Relaxed crystal structures

Cs3Bi4 (Immm), relaxed in r2SCAN+rVV10:
{"group": "Immm", "cell": {"a": 5.027, "b": 5.88, "c": 23.513}, "sites": [["Cs", "2a", 0, 0, 0], ["Cs", "4j", 0.5, 0, 0.1858], ["Bi", "4i", 0, 0, 0.4316], ["Bi", "4j", 0.5, 0, 0.3597]]}

Nb4N3 (I4/mmm), relaxed in r2SCAN+rVV10:
{"group": "I4/mmm", "cell": {"a": 4.389, "c": 8.594}, "sites": [["Nb", "4c", 0, 0.5, 0], ["Nb", "4e", 0, 0, 0.2597], ["N", "2a", 0, 0, 0], ["N", "4d", 0, 0.5, 0.25]]}

Hf5Sn2 (Cmcm), relaxed in r2SCAN+rVV10:
{"group": "Cmcm", "cell": {"a": 4.172, "b": 35.87, "c": 4.143}, "sites": [["Hf", "4c", 0, 0.0309, 0.25], ["Hf", "4c", 0, 0.2497, 0.25], ["Hf", "4c", 0, 0.4673, 0.25], ["Hf", "4c", 0, 0.609, 0.25], ["Hf", "4c", 0, 0.8243, 0.25], ["Sn", "4c", 0, 0.6894, 0.25], ["Sn", "4c", 0, 0.9055, 0.25]]}

Hf5Sn2 (Ibam), relaxed in r2SCAN+rVV10:
{"group": "Ibam", "cell": {"a": 14.128, "b": 7.479, "c": 5.79}, "sites": [["Hf", "8j", 0.089, 0.6654, 0], ["Hf", "8f", 0.2268, 0, 0.25], ["Hf", "4a", 0, 0, 0.25], ["Sn", "8j", 0.1194, 0.2838, 0]]}

Ba5Zn6 (Cmmm), relaxed in r2SCAN+rVV10:
{"group": "Cmmm", "cell": {"a": 4.63, "b": 29.638, "c": 5.182}, "sites": [["Ba", "2a", 0, 0, 0], ["Ba", "4i", 0, 0.3845, 0], ["Ba", "4j", 0, 0.1929, 0.5], ["Zn", "4i", 0, 0.267, 0], ["Zn", "4j", 0, 0.0773, 0.5], ["Zn", "4j", 0, 0.4579, 0.5]]}

Ba4Mg (I4/mmm), relaxed in r2SCAN+rVV10:
{"group": "I4/mmm", "cell": {"a": 4.426, "c": 28.124}, "sites": [["Ba", "4e", 0, 0, 0.1926], ["Ba", "4e", 0, 0, 0.4261], ["Mg", "2a", 0, 0, 0]]}

Ba4Mg (C2/m), relaxed in r2SCAN+rVV10:
{"group": "C2/m", "cell": {"a": 17.222, "b": 4.867, "c": 14.736, "beta": 110.96}, "sites": [["Mg", "4i", 0.2754, 0, 0.067], ["Ba", "4i", 0.6823, 0, 0.1832], ["Ba", "4i", 0.9484, 0, 0.1095], ["Ba", "4i", 0.4026, 0, 0.3453], ["Ba", "4i", 0.1409, 0, 0.4196]]}

Ba4Mg (I4/mmm), relaxed in PBEsol:
{"group": "I4/mmm", "cell": {"a": 4.337, "c": 27.119}, "sites": [["Ba", "4e", 0, 0, 0.1921], ["Ba", "4e", 0, 0, 0.4251], ["Mg", "2a", 0, 0, 0]]}
